Relaxed surfaces of CaAl2Si6O16 (P1)

Miller indices refer to the conventional cell with roughly a = 7.4 Å, b = 7.7 Å, c = 7.2 Å, alpha = 107.3°, beta = 100.4°, gamma = 115.1°. A slab's termination, or an adsorbate's site, needn't be the most stable one. Unless it was free, the lattice is the bulk crystal's, which may come from another functional.

A (001) slab (8 Al, 4 Ca, 64 O and 24 Si atoms), relaxed in r2SCAN with the first 40 atoms held:
100
Lattice="7.7455 0 0 -1.389 13.3833 0 0 0 27.8162" pbc="T T F"
Si 7.011 2.762 11.739
Si 2.444 9.454 11.739
Si 4.349 1.49 12.043
Si -0.219 8.181 12.043
O 5.944 1.633 12.236
O 1.377 8.325 12.236
O 0.71 2.435 12.324
O 6.491 4.201 12.299
O 3.888 9.126 12.324
O 1.923 10.893 12.299
Si 5.862 5.666 12.521
Si 1.294 12.357 12.521
O 3.891 0.051 12.602
O -0.676 6.743 12.602
Al 2.021 3.501 12.667
Al 5.199 10.192 12.667
O 3.59 2.68 12.831
O 6.768 9.372 12.831
O 5.034 5.633 13.908
O 0.467 12.324 13.908
O 1.991 4.167 14.296
O 5.169 10.858 14.296
Ca 4.187 3.614 14.969
Ca -0.38 10.306 14.969
Al 4.905 6.673 15.33
Al 0.338 13.365 15.33
O 0.252 0.86 15.357
O 3.43 7.552 15.357
O -0.295 3.471 15.522
Si 1.004 4.441 15.534
O 0.477 5.949 15.547
O 2.883 10.163 15.522
Si 4.182 11.132 15.534
O 3.655 12.641 15.547
O 3.091 1.052 15.609
O 6.27 7.744 15.609
O 5.527 1.84 15.772
O 0.96 8.532 15.772
Si 7.144 1.975 16.082
Si 2.577 8.667 16.082
O 2.632 9.847 7.479
O 4.237 1.62 7.918
O -0.287 8.139 7.917
Ca 1.865 8.034 8.237
Ca 5.903 0.746 8.923
O 5.497 5.078 8.927
Al 2.554 10.837 8.853
Si 6.459 8.546 9.04
O 1.193 11.906 9.019
Si 3.214 1.946 9.061
O 5.038 7.693 9.104
O 5.974 10.096 9.086
O 1.842 1.074 9.195
O 2.762 3.492 9.159
O 0.694 5.121 9.173
O 3.974 11.89 9.218
Al 6.952 4.36 9.317
O 3.065 6.089 9.391
O 6.362 12.69 9.382
Si 4.672 6.249 9.671
Si 0.217 12.925 9.701
Si 2.136 4.804 9.84
Si 5.402 11.395 9.816
O 6.923 2.815 10.093
O 2.416 9.55 10.127
O 4.099 1.567 10.447
O -0.581 8.227 10.491
O 4.918 6.045 11.269
O 0.33 12.839 11.33
O 2.066 4.686 11.427
O 5.36 11.341 11.409
Si 4.507 0.614 16.212
Si -0.054 7.325 16.217
O 4.946 5.3 16.506
O 0.212 12.093 16.599
O 1.936 4.055 16.832
O 5.033 10.783 16.888
O 7.35 1.961 17.716
O 2.715 8.748 17.658
O 4.488 0.491 17.812
O 0.015 7.238 17.806
Si 4.868 5.41 18.146
Si 0.153 11.887 18.211
Si 2.282 4.016 18.433
O 4.235 6.82 18.471
Si 5.256 10.569 18.521
O 3.859 4.189 18.613
O -0.868 10.731 18.65
Si 0.757 1.475 18.684
Al 3.072 12.468 18.759
O 1.97 2.445 18.93
O 6.272 5.18 18.913
Al 0.023 6.001 18.94
O 1.589 11.693 18.881
O -0.421 13.326 18.857
Si 3.418 8.142 19.023
O 4.721 9.215 19.152
O 4.544 11.839 19.24
O 1.324 4.965 19.257
O 2.414 7.873 20.16

A (001) slab (4 Al, 2 Ca, 32 O and 12 Si atoms), relaxed in r2SCAN with the first 22 atoms held:
50
Lattice="7.4081 0 0 -3.323 6.9964 0 0 0 27.4285" pbc="T T F"
Si 6.595 1.173 11.351
Si -1.844 6.31 11.655
O 0.664 0.694 11.849
O 5.519 0.086 11.911
O -1.136 2.618 11.936
Si 1.143 5.886 12.134
O -0.349 6.514 12.215
Al 4.746 3.345 12.28
O 4.814 5.114 12.443
O 1.528 5.153 13.52
O 4.157 3.032 13.908
Ca 3.714 5.253 14.581
Al 0.643 4.589 14.942
O 0.482 2.88 14.969
O 5.766 1.266 15.135
Si 4.333 2.023 15.146
O 3.197 0.9 15.159
O -0.91 5.362 15.221
O 0.656 0.228 15.384
Si -0.159 1.631 15.694
Si -1.124 6.83 15.857
O 1.885 5.09 16.117
O -1.839 6.215 7.503
O 1.76 5.894 8.493
Ca 1.298 1.036 8.601
O 4.521 4.01 8.641
Si -1.721 5.131 8.633
Al 5.224 0.562 8.72
O -0.335 4.269 8.722
O 3.751 1.462 8.794
O 2.008 3.277 8.952
Si 1.137 4.638 9.267
Si 3.572 2.976 9.409
O 6.568 1.106 9.688
O -1.796 6.05 10.032
O 1.177 4.885 10.853
O 3.678 2.969 10.975
O 4.278 3.041 16.398
O -0.254 1.746 17.273
O -1.02 6.922 17.434
Si 1.954 5.004 17.775
Si 4.358 3.339 18.044
O 1.01 3.799 18.208
O 3.494 4.694 18.173
Al 3.545 0.439 18.471
O -1.545 3.62 18.494
O 1.525 6.383 18.467
Si -0.155 2.731 18.597
O 3.716 2.074 18.787
O 0.106 1.929 19.912

A (01-1) slab (4 Al, 2 Ca, 32 O and 12 Si atoms), relaxed in r2SCAN with the first 17 atoms held:
50
Lattice="7.4081 0 0 2.7179 7.5323 0 0 0 26.7816" pbc="T T F"
O 3.197 7.205 11.268
Si 4.466 3.574 11.379
O 4.502 1.976 11.612
O 8.065 7.041 11.957
O 8.137 3.43 12.198
Si 9.607 7.235 12.542
O 4.851 4.365 12.733
Ca 7.037 5.319 13.208
O 6.965 1.073 13.329
O 2.413 5.921 13.453
Al 8.069 2.357 13.614
Al 3.966 5.275 13.962
O 2.187 1.682 14.05
O 5.208 6.538 14.157
O 7.48 3.576 14.739
Si 2.51 0.422 14.969
O 3.805 4.397 15.428
O 4.151 0.53 7.023
O 6.421 5.278 8.043
Al 5.198 1.34 8.059
Al 6.118 6.95 8.126
O 6.265 2.622 8.169
O 4.587 7.207 8.889
Si 6.56 4.004 8.985
O 4.735 0.389 9.469
O 8.051 4.069 9.629
O 5.515 4.012 10.235
O 1.671 1.806 10.317
Si 1.687 0.203 10.384
Si 1.498 3.334 10.784
O 2.978 3.98 10.868
Si 4.412 0.48 11.076
O 5.715 7.289 11.259
O 3.988 0.588 15.641
O 7.604 5.731 16.025
O 1.316 0.287 16.059
Si 7.678 4.134 16.24
Si 7.491 7.212 16.769
O 6.263 0.342 16.943
O 1.677 3.723 16.896
Si 3.151 4.409 16.863
O 6.55 3.565 17.286
Si 3.132 7.49 17.381
O 3.125 5.843 17.579
O 3.97 3.315 17.802
O 6.681 7.132 18.112
Si 5.467 2.891 18.207
O 0.976 0.729 18.63
Ca 3.025 1.212 19.098
O 5.412 2.071 19.495

A (11-1) slab (6 Al, 3 Ca, 48 O and 18 Si atoms), relaxed in r2SCAN with the first 27 atoms held:
75
Lattice="8.8732 0 0 -0.0668 9.3035 0 0 0 28.0406" pbc="T T F"
O 6.442 0.191 11.807
O 5.57 5.028 12.298
O 3.385 2.476 12.496
Ca 8.56 8.799 12.543
O 4.121 8.07 13.033
Si 8.505 3.053 13.12
Al 5.501 9.07 13.296
O 0.76 4.178 13.415
O 2.244 6.322 13.646
O 0.1 1.615 13.686
O 7.129 3.53 13.819
Si 5.872 4.543 13.771
O 1.689 8.891 13.853
Si 3.938 2.301 14.007
Si 2.88 7.784 13.989
O 5.061 1.192 14.109
O 6.846 8.241 14.07
Si 1.056 5.47 14.329
O 8.618 6.446 14.351
O 4.589 3.762 14.459
Al 1.34 1.037 14.804
O 6.088 5.773 14.813
O 2.709 2.114 15.036
Si 7.194 6.95 14.961
O 3.367 7.748 15.544
O 1.484 5.029 15.824
O 0.679 0.563 16.316
O 4.634 6.955 7.535
O 2.693 4.302 7.709
Ca 4.727 4.835 8.048
O 0.166 3.091 8.958
Al 1.586 4.091 9.013
Si 4.62 7.576 8.985
O 0.478 8.253 9.333
O 5.728 8.727 9.305
O 3.189 8.243 9.444
O 0.892 5.572 9.639
O 7.042 1.639 9.692
O 6.735 4.262 9.784
Si 7.807 3.042 9.944
O 4.96 6.317 9.972
O 2.696 3.342 10.162
Si 1.851 8.657 10.172
Si 5.945 0.66 10.308
Si 0.273 6.859 10.256
O 4.537 1.438 10.434
O 2.008 0.83 10.846
Al 6.295 5.622 10.807
Si 3.139 2.052 10.939
O 7.725 6.704 11.034
O 1.329 7.603 11.39
O 8.281 2.985 11.542
Ca 3.671 4.46 16.341
O 7.197 7.067 16.656
Si 3.618 7.984 17.11
O 3.826 2.239 17.21
Si 6.906 3.206 17.243
O 8.424 3.547 17.458
O 5.866 4.435 17.454
Al 0.872 4.667 17.459
O 4.227 6.544 17.569
O 4.755 9.091 17.574
Si 1.071 0.15 17.785
Al 5.889 6.156 17.769
O 2.266 8.42 17.851
O 6.373 1.882 18.036
Si 4.859 1.315 18.104
O 0.431 6.177 18.128
Si 8.117 7.212 18.191
O 2.275 3.935 18.295
Si 2.772 2.415 18.515
O 8.608 8.708 18.474
O 1.489 1.459 18.658
O 6.854 6.746 19.06
O 3.986 1.744 19.464

A (100) slab (4 Al, 2 Ca, 32 O and 12 Si atoms), relaxed in r2SCAN with the first 21 atoms held:
50
Lattice="7.2066 0 0 2.3031 7.3952 0 0 0 26.43" pbc="T T F"
O 7.696 1.747 10.763
O 6.166 5.191 11.037
Al 4.478 5.686 11.058
Si 7.655 5.761 11.238
Si 1.91 1.259 11.403
Ca 5.917 2.969 11.799
O 3.868 4.233 11.881
O 4.188 7.149 11.923
O 8.415 4.555 12.028
O 7.691 7.111 12.135
O 2.273 2.263 12.635
Si 2.525 3.856 12.698
Si 5.45 0.017 13.732
O 5.608 1.661 13.744
O 2.653 4.295 14.241
O 5.911 4.118 14.416
O 9.102 6.798 14.374
O 6.464 6.92 14.502
Si 5.901 2.637 15.056
Si 2.561 5.589 15.213
Al 5.693 5.615 15.309
O 2.145 5.165 7.569
Si 2.042 3.641 7.945
O 3.342 2.791 8.05
O 4.253 0.244 8.226
O 7.842 3.076 8.247
O 0.166 0.337 8.268
Si 2.43 6.249 8.8
Si 4.042 1.572 8.997
Al 7.034 1.781 9.107
O 3.757 5.723 9.511
O 5.419 2.262 9.594
O 8.414 6.022 9.869
O 3.065 1.521 10.312
O 7.263 2.204 15.787
O 4.028 5.977 15.75
O 4.693 2.469 16.126
O 1.716 5.314 16.589
O 6.28 5.491 16.993
Al 0.884 2.082 17.289
O 2.547 1.658 17.39
Si 3.939 2.448 17.558
Si 7.69 5.013 17.618
Ca 4.146 5.933 17.98
O 0.252 0.588 18.174
O 7.722 3.54 18.191
O 3.908 3.846 18.292
O 4.828 1.321 18.498
Si 5.982 0.288 18.635
O 7.966 6.135 18.85

A (1-10) slab (8 Al, 4 Ca, 64 O and 24 Si atoms), relaxed in r2SCAN with the first 44 atoms held:
100
Lattice="8.0076 0 0 -1.7112 12.9651 0 0 0 27.9845" pbc="T T F"
Si 6.278 4.442 11.681
Si 1.419 10.924 11.681
Al 4.848 1.655 11.753
Al -0.012 8.137 11.753
O 5.505 5.817 11.999
O 0.645 12.299 11.999
O 5.404 3.237 12.308
O -0.238 4.458 12.303
O 0.544 9.72 12.308
O 2.91 10.941 12.303
Si 1.899 0.843 12.41
Si 5.047 7.326 12.41
O 5.729 0.37 12.473
O 3.238 1.772 12.509
Si 1.128 5.294 12.51
O 0.869 6.852 12.473
O 6.386 8.255 12.509
Si 4.276 11.777 12.51
O 1.238 0.761 13.898
O 1.795 4.794 13.936
O 4.386 7.244 13.898
O 4.943 11.277 13.936
Ca 3.764 3.494 14.086
Ca -1.095 9.977 14.086
O 5.168 5.09 15.219
O 0.308 11.573 15.219
Si 1.801 0.207 15.306
Si 4.949 6.69 15.306
O -0.225 3.933 15.393
Si 1.09 4.811 15.44
O 2.923 10.415 15.393
Si 4.238 11.293 15.44
O 3.213 0.985 15.572
O 5.254 2.494 15.622
O 6.361 7.467 15.572
O 0.394 8.976 15.622
O 0.779 6.358 15.801
O 3.928 12.84 15.801
Al 6.2 3.911 16.06
Al 1.34 10.394 16.06
Si 4.706 1.105 16.216
Si -0.154 7.587 16.216
O 2.253 4.234 16.398
O 5.401 10.717 16.398
O 4.574 2.061 7.558
O 2.437 11.522 7.626
Ca 5.605 0.22 7.916
O 5.297 7.45 8.789
O 2.969 9.061 8.807
O 2.321 1.434 8.889
O 7.598 2.078 8.87
Si 3.754 2.171 8.898
Si 2.64 10.625 8.893
O 0.942 4.418 9.182
O 6.315 12.469 9.231
Si -0.342 3.552 9.327
O 2.742 6.269 9.309
O 3.508 3.72 9.429
Si 6.402 8.337 9.406
Al 3.66 7.686 9.535
O 6.252 9.895 9.45
Al 0.86 0.974 9.595
O 4.011 11.365 9.559
Si 2.437 4.82 9.818
O 4.711 1.449 10.049
Si 5.554 11.282 9.959
O 6.453 4.245 10.06
O -0.3 7.787 10.064
O 1.497 10.767 10.082
O 4.112 7.896 11.25
O 0.858 1.364 11.309
O 2.229 4.776 11.447
O 5.547 11.292 11.581
O 0.779 0.605 16.487
O 3.949 7.148 16.478
O 4.592 1.106 17.813
O 6.37 4.193 17.778
O 1.369 10.551 17.765
O -0.323 7.609 17.854
Si 0.707 0.681 18.107
Si 3.663 7.245 18.081
Al 5.431 11.039 18.127
Al 2.473 4.407 18.174
O 7.643 1.93 18.394
Si -0.383 3.492 18.393
Si 6.386 8.187 18.545
O 3.016 8.641 18.461
O 2.88 6.007 18.613
O 2.113 1.042 18.745
O 3.814 11.124 18.73
O 6.292 12.384 18.735
O 3.514 3.247 18.842
O 5.211 7.18 18.755
O 0.837 4.292 18.887
O 6.258 9.669 18.909
Si 2.47 10.147 18.869
Si 3.623 1.659 19.029
O 4.188 1.115 20.399
O 2.049 10.376 20.378
Ca 3.238 12.15 20.723
